Relaxed structures: R-3 CaPtF6(01-12) on R-3m Sr3V2O8(0001)

2 cells of CaPtF6(01-12) on 2 of Sr3V2O8(0001), with [01-1-1] along [1-210]; the film is strained by −3.4% and −4.7% in the plane and +1.9% along its normal. The learned potential PET-MAD placed the film on the substrate, for up to three pairs of terminations. DFT then relaxed up to 6 Å on each side of the interface, with the rest of the substrate held and the rest of the film rigid, and the same atoms of each slab alone.

The interface (10 Ca, 60 F, 48 O, 10 Pt, 18 Sr and 12 V atoms), relaxed in r2SCAN+rVV10:
158
Lattice="5.5787 0 0 0 9.6626 0 0 0 53.76" pbc="T T F"
Sr 5.482 0.011 7.416
Sr 2.693 4.842 7.416
O 2.416 0.122 7.657
O 5.205 4.954 7.657
O 4.235 2.178 7.845
O 1.445 7.01 7.845
O 1.511 2.726 8.045
O 4.301 7.558 8.045
V 2.739 1.606 8.428
V 5.528 6.438 8.428
O 2.981 4.674 9.696
O 0.191 9.505 9.696
Sr 5.414 3.414 9.834
Sr 2.624 8.245 9.834
O 2.885 1.289 10.102
O 0.095 6.12 10.102
V 5.573 0.002 11.374
V 2.783 4.833 11.374
O 5.508 1.635 11.869
O 1.397 3.992 11.906
O 2.719 6.466 11.869
O 4.187 8.823 11.906
O 4.156 4.078 12.041
O 1.367 8.909 12.041
Sr 2.789 1.61 12.514
Sr 0 6.442 12.514
Sr 0 3.221 13.934
Sr 2.789 8.052 13.934
O 1.395 0.806 14.532
O 4.183 0.806 14.532
O 2.789 3.22 14.532
O 1.394 5.637 14.532
O 4.185 5.637 14.532
O 0 8.051 14.532
V 0 0 15.117
V 2.789 4.831 15.117
O 0 3.221 16.344
O 2.789 8.052 16.344
Sr 2.789 1.61 16.579
Sr 0 6.442 16.579
O 0 0 16.815
O 2.789 4.831 16.815
V 0 3.221 18.042
V 2.789 8.052 18.042
O 2.789 0.001 18.627
O 1.395 2.415 18.627
O 4.183 2.415 18.627
O 0 4.832 18.627
O 1.394 7.247 18.627
O 4.185 7.247 18.627
Sr 0 0 19.225
Sr 2.789 4.831 19.225
Sr 2.789 1.61 20.645
Sr 0 6.442 20.645
O 4.283 3.993 21.131
O 4.035 8.937 21.069
O 0.156 1.584 21.27
O 1.478 4.009 21.257
O 2.79 6.438 21.315
O 1.226 8.708 21.308
V 0.069 3.209 21.8
V 2.745 8.083 21.79
O 3.198 1.746 23.028
Sr 3.025 4.715 23.242
O 5.122 6.215 23.256
Sr 5.282 9.61 23.276
O 2.979 8.366 23.435
O 5.563 3.302 23.489
V 2.788 1.669 24.68
O 1.802 6.155 24.856
V 0.127 6.374 24.86
O 1.35 0.798 24.955
O 2.582 3.237 25.275
O 5.443 7.974 25.358
O 4.053 0.894 25.563
Sr 0.062 2.933 25.811
Sr 2.629 8.31 25.758
O 4.983 5.309 26.069
F 2.628 6.369 27.532
F 1.354 1.592 27.577
F 3.888 3.172 28.038
F 1.163 8.714 28.006
F 1.117 4.148 28.119
Ca 4.749 5.357 28.329
F 3.911 8.407 28.381
Ca 5.205 0.496 28.889
Pt 2.176 2.733 28.938
Pt 2.295 7.516 29.06
F 0.667 6.628 29.536
F 3.186 1.245 29.638
F 0.556 2.298 29.871
F 3.461 6.326 29.994
F 2.825 3.8 30.401
F 2.089 8.635 30.63
F 5.274 4.707 31.021
F 5.151 9.563 31.029
F 1.762 1.302 32.094
F 4.724 2.301 32.081
F 1.784 6.079 32.076
F 4.787 7.173 32.086
Pt 0.027 0.722 32.744
Ca 2.805 3.188 32.697
Pt 0.038 5.549 32.723
Ca 2.815 7.949 32.74
F 3.917 0.107 33.412
F 0.889 3.986 33.438
F 3.917 4.938 33.412
F 0.889 8.818 33.438
F 0.409 1.52 34.459
F 0.409 6.351 34.459
F 3.095 2.352 34.84
F 3.095 7.183 34.84
F 5.163 3.765 35.888
F 2.614 4.716 35.86
F 5.163 8.597 35.888
F 2.614 9.547 35.86
Ca 0.677 0.73 36.576
Pt 3.467 3.144 36.578
Ca 0.677 5.561 36.576
Pt 3.467 7.975 36.578
F 4.322 1.571 37.295
F 1.771 2.522 37.268
F 4.322 6.402 37.295
F 1.771 7.354 37.268
F 3.842 3.935 38.315
F 3.842 8.767 38.315
F 0.949 4.768 38.697
F 0.949 9.599 38.697
F 3.017 1.35 39.745
F 0.469 2.3 39.717
F 3.017 6.181 39.745
F 0.469 7.131 39.717
Pt 1.321 0.728 40.435
Ca 4.11 3.145 40.433
Pt 1.321 5.559 40.435
Ca 4.11 7.977 40.433
F 5.179 0.164 41.116
F 2.188 3.984 41.141
F 5.179 4.995 41.116
F 2.188 8.816 41.141
F 1.681 1.575 42.14
F 1.681 6.406 42.14
F 4.347 2.557 42.643
F 4.347 7.388 42.643
F 1.014 3.922 43.644
F 1.014 8.753 43.644
F 4.001 0.14 43.708
F 4.001 4.971 43.708
Ca 2.052 1.02 44.236
Ca 2.052 5.851 44.236
Pt 4.875 3.379 44.362
Pt 4.875 8.21 44.362
F 0.157 1.79 45.038
F 0.157 6.621 45.038
F 3.158 2.82 45.095
F 3.158 7.651 45.095
F 5.392 4.204 46.001
F 5.392 9.035 46.001

The strained slab of R-3 CaPtF6(01-12) alone (10 Ca, 60 F and 10 Pt atoms), relaxed in r2SCAN+rVV10:
80
Lattice="5.5787 0 0 0 9.6626 0 0 0 32" pbc="T T F"
F 1.35 1.604 6.786
F 1.06 8.524 6.792
F 2.869 6.194 6.919
F 3.619 3.448 7.029
F 0.884 4.176 7.476
F 3.821 8.579 7.466
Ca 5.397 0.352 8.124
Pt 2.117 2.806 8.085
Pt 2.231 7.634 8.05
Ca 4.57 5.174 8.216
F 0.623 6.717 8.62
F 3.375 1.444 8.66
F 0.62 2.207 9.156
F 1.709 9.008 9.332
F 3.373 6.822 9.394
F 2.836 3.963 9.51
F 5.272 4.714 10.288
F 4.968 9.563 10.322
F 1.775 1.265 11.346
F 4.709 2.325 11.334
F 1.769 6.137 11.346
F 4.802 7.21 11.393
Ca 2.796 8.079 11.742
Ca 2.784 3.199 11.893
Pt 0.006 0.732 11.98
Pt 0.034 5.574 11.992
F 3.91 0.122 12.641
F 3.91 4.953 12.641
F 0.882 4.001 12.668
F 0.882 8.832 12.668
F 0.402 1.534 13.688
F 0.402 6.366 13.688
F 3.088 2.367 14.07
F 3.088 7.198 14.07
F 5.156 3.78 15.118
F 2.608 4.731 15.09
F 5.156 8.612 15.118
F 2.608 9.562 15.09
Ca 0.67 0.744 15.806
Pt 3.461 3.159 15.808
Ca 0.67 5.576 15.806
Pt 3.461 7.99 15.808
F 4.315 1.585 16.524
F 1.764 2.537 16.498
F 4.315 6.417 16.524
F 1.764 7.369 16.498
F 3.835 3.95 17.545
F 3.835 8.781 17.545
F 0.942 4.782 17.926
F 0.942 9.614 17.926
F 0.462 2.315 18.946
F 0.462 7.146 18.946
F 3.01 1.365 18.974
F 3.01 6.196 18.974
Pt 1.315 0.743 19.665
Ca 4.103 3.16 19.662
Pt 1.315 5.574 19.665
Ca 4.103 7.991 19.662
F 5.172 0.179 20.346
F 5.172 5.01 20.346
F 2.182 3.999 20.371
F 2.182 8.831 20.371
F 1.674 1.59 21.37
F 1.674 6.421 21.37
F 4.34 2.572 21.873
F 4.34 7.403 21.873
F 3.994 0.155 22.937
F 1.007 3.937 22.873
F 3.994 4.986 22.937
F 1.007 8.768 22.873
Ca 2.046 1.034 23.465
Ca 2.046 5.866 23.465
Pt 4.868 3.394 23.592
Pt 4.868 8.225 23.592
F 0.15 1.805 24.267
F 3.151 2.835 24.324
F 0.15 6.636 24.267
F 3.151 7.666 24.324
F 5.385 4.219 25.23
F 5.385 9.05 25.23
